Relaxed structures from a DFT study of Re on Al's site paired with one Al vacancy in Al6Re (Cmcm)

They can include metastable forms and reference structures, such as a clean host or a free molecule. Learned potentials proposed many of the starting structures, and made any amorphous part.

A periodic cell (Al94Re17), relaxed in r2SCAN:
111
Lattice="0 13.1459 0 -7.59 6.573 -8.9986 -7.59 -6.573 8.9986" pbc="T T T"
Al -7.591 12.294 -8.127
Al -7.591 18.897 -8.118
Al -8.963 14.532 -6.772
Al -6.219 14.532 -6.771
Re -7.591 16.736 -6.772
Al -8.965 7.952 -6.724
Al -6.217 7.952 -6.723
Re -7.591 10.156 -6.739
Al -7.591 5.719 -5.435
Al -7.591 12.319 -5.441
Al -10.067 6.544 -4.498
Al -5.115 6.544 -4.499
Al -8.917 9.87 -4.486
Al -6.265 9.87 -4.486
Al -10.066 13.153 -4.507
Al -5.116 13.153 -4.507
Al -8.912 16.432 -4.503
Al -6.27 16.433 -4.503
Al -11.402 4.122 -3.556
Al -3.779 4.122 -3.556
Al -7.591 7.428 -3.588
Al -11.423 10.751 -3.634
Al -3.758 10.752 -3.635
Al -7.591 13.973 -3.548
Al -12.818 1.868 -2.294
Al -2.364 1.868 -2.293
Re -7.591 2.977 -2.252
Al -12.773 8.489 -2.255
Al -2.409 8.489 -2.255
Re -11.359 12.859 -2.26
Re -3.823 12.859 -2.26
Al -10.014 1.915 -2.221
Al -5.168 1.915 -2.221
Al -8.958 5.189 -2.242
Al -6.224 5.189 -2.242
Re -11.377 6.287 -2.246
Re -3.805 6.287 -2.246
Al -10.014 8.492 -2.228
Al -5.168 8.492 -2.228
Re -7.591 9.561 -2.227
Al -8.964 11.761 -2.249
Al -6.218 11.761 -2.249
Al -11.408 10.702 -0.957
Al -3.774 10.702 -0.958
Al -7.591 0.815 -0.851
Al -11.409 4.149 -0.895
Al -3.773 4.149 -0.894
Al -7.591 7.404 -0.914
Al -13.857 3.271 0.013
Al -8.916 3.294 0
Al -6.266 3.293 0
Al -1.325 3.271 0.013
Al -10.052 6.535 0.01
Al -5.13 6.537 0.011
Al -12.708 6.602 -0.003
Al -2.473 6.602 -0.003
Al -13.862 9.872 -0.03
Al -8.906 9.905 0.032
Al -6.276 9.904 0.032
Al -1.32 9.873 -0.03
Al -12.712 13.143 -0.039
Al -10.047 13.102 0.017
Al -5.135 13.102 0.017
Al -2.47 13.142 -0.039
Al -11.355 2.421 0.926
Al -3.826 2.421 0.926
Al -7.591 5.712 0.939
Al -11.351 8.995 0.889
Al -3.83 8.995 0.889
Al -7.591 -0.807 1.204
Re -11.399 0.276 2.245
Re -3.783 0.276 2.245
Re -7.591 3.554 2.242
Al -12.757 4.666 2.232
Al -2.424 4.666 2.232
Al -12.747 11.218 2.21
Al -2.434 11.218 2.21
Al -8.957 1.338 2.265
Al -6.225 1.338 2.265
Al -10.011 4.647 2.291
Al -5.171 4.647 2.291
Re -11.372 6.866 2.259
Re -3.81 6.866 2.259
Al -8.937 7.873 2.293
Al -6.245 7.873 2.295
Re -7.591 10.054 2.303
Al -9.954 11.246 2.333
Al -5.228 11.246 2.332
Al -11.43 9.043 3.542
Al -3.751 9.043 3.542
Al -11.42 2.41 3.594
Al -3.762 2.41 3.593
Al -7.591 5.58 3.69
Al -8.908 -3.255 4.526
Al -6.274 -3.255 4.526
Al -10.042 0.066 4.502
Al -5.14 0.066 4.502
Al -8.922 3.154 4.482
Al -6.26 3.154 4.483
Al -10.026 6.709 4.513
Al -5.156 6.708 4.514
Al -7.591 0.787 5.223
Re -7.591 7.514 5.205
Al -8.922 5.314 6.544
Al -6.259 5.314 6.544
Re -7.591 3.045 6.724
Re -7.591 -3.487 6.804
Al -8.958 -1.313 6.751
Al -6.224 -1.313 6.751
Al -7.591 -5.74 7.929
Al -7.591 0.887 8.014

A periodic cell (Al94Re17), relaxed in r2SCAN:
111
Lattice="0 13.1459 0 -7.59 6.573 -8.9986 -7.59 -6.573 8.9986" pbc="T T T"
Al -7.61 12.293 -8.098
Al -7.603 18.896 -8.1
Al -6.241 14.514 -6.783
Re -7.591 16.736 -6.766
Al -8.962 7.95 -6.729
Al -6.213 7.954 -6.736
Re -7.586 10.154 -6.729
Al -9.037 14.57 -6.717
Al -7.583 5.718 -5.426
Al -7.603 12.321 -5.429
Al -6.278 3.306 -4.499
Al -10.061 6.546 -4.492
Al -5.117 6.537 -4.508
Al -8.916 9.856 -4.49
Al -6.259 9.885 -4.486
Al -5.101 13.138 -4.505
Al -10.097 13.263 -4.533
Al -8.946 16.437 -4.509
Al -11.399 4.097 -3.812
Al -11.417 10.803 -3.681
Al -7.582 7.434 -3.595
Al -3.749 10.732 -3.601
Al -7.58 13.988 -3.56
Al -3.766 4.112 -3.548
Al -12.813 1.889 -2.255
Re -7.576 2.992 -2.253
Al -8.982 5.183 -2.281
Re -11.39 6.29 -2.258
Re -3.788 6.29 -2.255
Al -5.167 8.487 -2.27
Al -8.966 11.779 -2.29
Re -3.823 12.845 -2.251
Re -11.354 12.878 -2.265
Al -10.025 1.949 -2.246
Al -5.153 1.915 -2.227
Al -2.367 1.85 -2.242
Al -6.217 5.205 -2.226
Al -12.751 8.504 -2.229
Al -10.019 8.489 -2.235
Al -2.418 8.502 -2.239
Re -7.593 9.567 -2.239
Al -6.214 11.762 -2.228
Al -11.412 4.106 -1.031
Al -11.403 10.709 -0.987
Al -7.598 0.865 -0.877
Al -3.773 4.168 -0.882
Al -7.603 7.399 -0.933
Al -3.788 10.66 -0.905
Al -13.858 3.299 0.01
Al -8.92 3.338 -0.018
Al -6.264 3.298 -0.005
Al -1.322 3.264 0.025
Al -10.056 6.516 0
Al -12.702 6.559 0.001
Al -5.116 6.597 0.004
Al -2.486 6.645 0.012
Al -13.864 9.911 -0.027
Al -8.916 9.883 0.008
Al -6.249 9.87 0.026
Al -1.338 9.907 -0.016
Al -12.717 13.137 -0.044
Al -10.059 13.1 -0.004
Al -5.118 13.094 0.015
Al -2.465 13.116 -0.025
Al -3.807 2.418 0.917
Al -11.372 2.457 0.907
Al -7.57 5.736 0.946
Al -11.373 8.983 0.861
Al -7.571 12.26 0.952
Al -3.825 9.106 1.201
Re -11.397 0.291 2.229
Re -3.782 0.285 2.247
Al -8.966 1.349 2.213
Al -6.22 1.345 2.23
Re -7.593 3.553 2.235
Al -12.754 4.679 2.242
Al -2.426 4.669 2.239
Re -3.815 6.827 2.236
Al -12.764 11.24 2.217
Al -10.004 4.664 2.294
Al -5.169 4.65 2.271
Re -11.365 6.874 2.263
Al -8.924 7.88 2.269
Al -6.192 7.918 2.309
Re -7.596 10.112 2.296
Al -10.015 11.23 2.268
Al -2.428 11.218 2.293
Al -5.164 11.215 2.353
Al -11.444 9.057 3.523
Al -7.605 -0.891 3.65
Al -11.407 2.42 3.583
Al -3.776 2.412 3.589
Al -7.567 5.607 3.67
Al -10.06 0.068 4.498
Al -5.118 0.052 4.509
Al -8.922 3.178 4.474
Al -6.254 3.175 4.473
Al -10.015 6.721 4.522
Al -5.124 6.804 4.488
Al -8.926 9.782 4.534
Al -6.232 9.813 4.533
Re -7.58 7.479 5.269
Al -7.592 0.862 5.446
Al -6.248 5.334 6.495
Al -8.922 5.313 6.555
Al -6.198 -1.355 6.715
Re -7.582 3.046 6.729
Re -7.609 -3.492 6.815
Al -8.961 -1.322 6.775
Al -7.583 -5.739 7.968
Al -7.58 0.923 8.12

A periodic cell (Al94Re17), relaxed in r2SCAN:
111
Lattice="0 13.1459 0 -7.59 6.573 -8.9986 -7.59 -6.573 8.9986" pbc="T T T"
Al -7.599 12.274 -8.106
Al -7.596 18.902 -8.094
Al -6.196 7.972 -6.77
Al -8.968 14.537 -6.753
Al -6.214 14.516 -6.821
Re -7.585 16.735 -6.768
Al -8.961 7.946 -6.703
Re -7.603 10.156 -6.721
Al -7.576 5.723 -5.426
Al -7.58 12.321 -5.428
Al -8.926 3.292 -4.486
Al -6.267 3.292 -4.504
Al -10.072 6.501 -4.494
Al -5.113 6.574 -4.505
Al -8.916 9.889 -4.481
Al -6.258 9.853 -4.494
Al -10.073 13.168 -4.497
Al -5.103 13.159 -4.514
Al -3.759 4.123 -3.571
Al -7.607 7.424 -3.582
Al -3.753 10.726 -3.635
Al -11.428 10.758 -3.631
Al -7.603 13.994 -3.56
Al -11.424 4.026 -3.286
Re -7.582 2.993 -2.252
Al -6.232 5.212 -2.258
Re -11.389 6.319 -2.265
Al -10.014 8.484 -2.252
Al -6.214 11.768 -2.254
Re -3.824 12.854 -2.264
Al -12.815 1.86 -2.204
Al -10.02 1.928 -2.17
Al -5.157 1.922 -2.23
Al -2.365 1.859 -2.245
Al -9.03 5.154 -2.205
Re -3.786 6.285 -2.248
Al -12.755 8.499 -2.226
Al -5.167 8.48 -2.243
Al -2.418 8.494 -2.226
Re -7.588 9.569 -2.238
Al -8.956 11.775 -2.244
Re -11.35 12.852 -2.249
Al -11.393 10.711 -0.954
Al -3.778 10.708 -0.954
Al -7.576 0.865 -0.884
Al -3.77 4.144 -0.908
Al -7.61 7.406 -0.921
Al -13.822 3.296 0.007
Al -8.943 3.317 -0.007
Al -6.271 3.316 -0.002
Al -1.309 3.263 0.028
Al -10.08 6.42 -0.018
Al -12.678 6.47 -0.012
Al -5.126 6.56 0.007
Al -2.476 6.603 0.012
Al -13.857 9.934 -0.029
Al -8.918 9.889 0.007
Al -6.257 9.871 0.01
Al -1.326 9.895 -0.02
Al -12.712 13.137 -0.021
Al -10.06 13.126 0.013
Al -5.117 13.112 0.005
Al -2.465 13.145 -0.031
Al -11.376 2.478 0.683
Al -11.374 8.936 0.827
Al -3.809 2.438 0.935
Al -7.581 5.726 0.946
Al -3.811 9.009 0.911
Al -7.584 12.278 0.95
Re -11.396 0.286 2.232
Re -3.781 0.282 2.242
Al -6.218 1.342 2.246
Al -8.984 1.373 2.193
Re -7.572 3.555 2.247
Al -12.746 4.646 2.237
Al -2.431 4.68 2.244
Al -8.95 7.892 2.214
Al -12.755 11.237 2.237
Al -2.415 11.235 2.22
Al -10.006 4.635 2.281
Al -5.166 4.663 2.297
Re -11.364 6.857 2.256
Re -3.816 6.887 2.271
Al -6.245 7.901 2.287
Re -7.594 10.124 2.278
Al -10.015 11.231 2.281
Al -5.172 11.233 2.276
Al -11.397 2.457 3.476
Al -11.434 9.056 3.498
Al -7.601 -0.885 3.643
Al -3.772 2.402 3.609
Al -3.756 9.092 3.587
Al -7.594 5.613 3.669
Al -5.113 0.039 4.512
Al -10.062 0.098 4.498
Al -8.921 3.157 4.473
Al -6.257 3.178 4.484
Al -10.011 6.734 4.51
Al -5.163 6.734 4.532
Al -8.919 9.75 4.52
Al -6.246 9.765 4.541
Re -7.585 7.441 5.313
Al -7.572 0.845 5.465
Al -8.925 5.313 6.546
Al -6.257 5.316 6.556
Al -8.945 -1.328 6.749
Re -7.592 3.039 6.741
Re -7.593 -3.5 6.812
Al -6.16 -1.373 6.804
Al -7.598 -5.735 7.992
Al -7.572 0.93 8.144

A periodic cell (Al94Re17), relaxed in r2SCAN:
111
Lattice="0 13.1459 0 -7.59 6.573 -8.9986 -7.59 -6.573 8.9986" pbc="T T T"
Al -7.61 12.3 -8.103
Al -7.604 18.905 -8.103
Al -6.241 14.521 -6.788
Re -7.592 16.743 -6.771
Al -8.962 7.958 -6.734
Al -6.213 7.961 -6.74
Re -7.586 10.161 -6.734
Al -9.037 14.577 -6.722
Al -7.584 5.725 -5.43
Al -7.603 12.328 -5.434
Al -8.946 3.3 -4.514
Al -6.278 3.312 -4.505
Al -5.118 6.544 -4.512
Al -10.061 6.555 -4.497
Al -8.915 9.863 -4.494
Al -6.259 9.892 -4.49
Al -5.101 13.146 -4.51
Al -10.097 13.267 -4.539
Al -11.399 4.106 -3.817
Al -11.416 10.808 -3.684
Al -3.766 4.119 -3.553
Al -7.581 7.442 -3.599
Al -3.749 10.741 -3.607
Al -7.58 13.995 -3.564
Al -12.812 1.896 -2.26
Re -7.577 2.999 -2.258
Al -8.982 5.191 -2.286
Re -11.39 6.298 -2.263
Re -3.788 6.296 -2.26
Al -5.166 8.493 -2.275
Al -8.966 11.786 -2.294
Re -11.354 12.885 -2.27
Re -3.823 12.853 -2.256
Al -5.154 1.923 -2.232
Al -2.367 1.859 -2.246
Al -10.025 1.955 -2.25
Al -6.217 5.212 -2.231
Al -12.752 8.512 -2.232
Al -10.018 8.496 -2.239
Al -2.418 8.51 -2.243
Re -7.592 9.574 -2.243
Al -6.214 11.77 -2.233
Al -11.412 4.114 -1.036
Al -11.402 10.717 -0.991
Al -7.598 0.873 -0.881
Al -3.774 4.175 -0.887
Al -7.602 7.407 -0.937
Al -3.789 10.667 -0.911
Al -13.857 3.306 0.006
Al -8.921 3.346 -0.023
Al -6.265 3.306 -0.01
Al -1.322 3.272 0.02
Al -10.056 6.522 -0.005
Al -12.702 6.567 -0.004
Al -5.116 6.602 -0.001
Al -2.486 6.652 0.007
Al -13.864 9.919 -0.033
Al -8.915 9.89 0.004
Al -6.249 9.878 0.021
Al -1.339 9.916 -0.021
Al -12.717 13.144 -0.048
Al -10.058 13.107 -0.009
Al -5.119 13.101 0.01
Al -2.465 13.122 -0.03
Al -3.807 2.425 0.912
Al -11.372 2.464 0.902
Al -7.57 5.743 0.941
Al -11.374 8.99 0.856
Al -7.57 12.266 0.947
Al -3.825 9.113 1.195
Re -11.398 0.298 2.224
Re -3.783 0.293 2.242
Al -8.966 1.356 2.207
Al -6.22 1.352 2.225
Re -7.593 3.56 2.23
Al -12.754 4.686 2.237
Al -2.426 4.676 2.234
Re -3.815 6.833 2.231
Al -12.765 11.247 2.213
Al -10.004 4.672 2.289
Al -5.169 4.657 2.266
Re -11.365 6.882 2.258
Al -8.924 7.886 2.261
Al -6.191 7.924 2.304
Re -7.596 10.118 2.292
Al -10.015 11.237 2.263
Al -5.164 11.222 2.348
Al -2.429 11.225 2.29
Al -11.444 9.065 3.517
Al -7.606 -0.884 3.645
Al -11.408 2.427 3.579
Al -3.776 2.42 3.583
Al -7.568 5.614 3.667
Al -10.06 0.075 4.493
Al -5.119 0.059 4.504
Al -8.923 3.184 4.469
Al -6.254 3.18 4.468
Al -10.016 6.73 4.517
Al -5.123 6.811 4.483
Al -8.927 9.789 4.53
Al -6.232 9.822 4.529
Re -7.579 7.487 5.262
Al -7.592 0.869 5.442
Al -8.923 5.321 6.549
Al -6.249 5.341 6.491
Al -6.198 -1.346 6.71
Re -7.582 3.053 6.724
Re -7.608 -3.484 6.811
Al -8.96 -1.315 6.77
Al -7.583 -5.731 7.963
Al -7.581 0.931 8.117

A periodic cell (Al94Re17), relaxed in r2SCAN:
111
Lattice="0 13.1459 0 -7.59 6.573 -8.9986 -7.59 -6.573 8.9986" pbc="T T T"
Al -7.59 12.229 -8.238
Al -8.953 7.931 -6.775
Al -6.227 7.931 -6.775
Re -7.59 16.648 -6.818
Re -7.59 10.151 -6.742
Al -8.979 14.488 -6.707
Al -6.201 14.488 -6.707
Al -7.59 5.778 -5.706
Al -7.59 12.319 -5.479
Al -8.9 3.346 -4.526
Al -6.279 3.346 -4.526
Al -10.059 6.528 -4.503
Al -5.121 6.528 -4.502
Al -8.913 9.872 -4.496
Al -6.267 9.872 -4.496
Al -10.077 13.12 -4.518
Al -5.103 13.12 -4.518
Al -11.422 4.127 -3.561
Al -3.758 4.127 -3.561
Al -7.59 7.381 -3.644
Al -11.451 10.736 -3.612
Al -3.728 10.736 -3.612
Al -7.59 14.006 -3.612
Al -10.019 1.94 -2.264
Al -5.161 1.94 -2.263
Re -7.59 2.996 -2.27
Al -10.021 8.48 -2.282
Al -5.159 8.48 -2.282
Al -8.943 11.764 -2.257
Al -6.237 11.764 -2.257
Re -11.316 12.866 -2.275
Re -3.864 12.866 -2.275
Al -12.842 1.807 -2.21
Al -2.338 1.807 -2.211
Al -8.971 5.195 -2.245
Al -6.209 5.195 -2.245
Re -11.41 6.291 -2.235
Re -3.77 6.291 -2.235
Re -7.59 9.549 -2.244
Al -12.804 8.512 -2.069
Al -2.376 8.512 -2.07
Al -7.59 7.375 -0.963
Al -11.324 10.73 -0.951
Al -3.856 10.73 -0.951
Al -7.59 0.854 -0.921
Al -11.397 4.143 -0.905
Al -3.783 4.143 -0.905
Al -13.864 10.381 -0.062
Al -1.316 10.38 -0.062
Al -10.068 0.006 0
Al -5.112 0.006 0
Al -13.853 3.24 0.017
Al -1.327 3.24 0.017
Al -8.912 3.309 -0.003
Al -6.268 3.309 -0.003
Al -12.72 6.557 0.023
Al -10.052 6.558 0.005
Al -5.128 6.558 0.005
Al -2.46 6.557 0.023
Al -8.91 9.84 0.017
Al -6.27 9.84 0.017
Al -12.743 13.086 -0.021
Al -2.437 13.086 -0.021
Al -11.362 2.427 0.921
Al -3.818 2.427 0.921
Al -11.438 8.994 0.863
Al -3.742 8.994 0.863
Al -7.59 5.739 0.957
Al -7.59 12.295 0.956
Re -11.4 0.287 2.245
Re -3.78 0.287 2.244
Al -8.962 1.355 2.238
Al -6.218 1.355 2.238
Al -12.751 4.676 2.219
Al -2.429 4.676 2.219
Al -12.8 11.258 2.222
Al -2.381 11.258 2.222
Re -7.59 3.56 2.256
Al -9.998 4.653 2.303
Al -5.181 4.653 2.303
Re -11.349 6.875 2.26
Re -3.831 6.875 2.26
Al -8.934 7.913 2.279
Al -6.246 7.913 2.279
Re -7.59 10.145 2.285
Al -10.015 11.236 2.265
Al -5.165 11.236 2.265
Al -11.444 9.065 3.517
Al -3.736 9.066 3.517
Al -11.427 2.422 3.582
Al -3.753 2.422 3.582
Al -7.59 -0.834 3.677
Al -7.59 5.606 3.694
Al -10.049 0.108 4.525
Al -5.131 0.108 4.525
Al -8.912 3.122 4.513
Al -6.267 3.122 4.513
Al -10.023 6.747 4.524
Al -5.157 6.747 4.524
Al -8.929 9.783 4.528
Al -6.251 9.782 4.528
Re -7.59 7.459 5.322
Al -7.59 0.795 5.696
Al -8.923 5.378 6.543
Al -6.257 5.378 6.543
Al -8.956 -1.367 6.739
Al -6.224 -1.367 6.739
Re -7.59 -3.551 6.816
Re -7.59 3.081 6.779
Al -7.59 -5.823 8.193
Al -7.59 1.484 8.81
